Relaxed crystal structures

Li6Hg2O (Fm-3m), relaxed in r2SCAN:
{"group": "Fm-3m", "cell": {"a": 8.249}, "sites": [["Li", "24e", 0.2258, 0, 0], ["Hg", "8c", 0.25, 0.25, 0.25], ["O", "4a", 0, 0, 0]]}
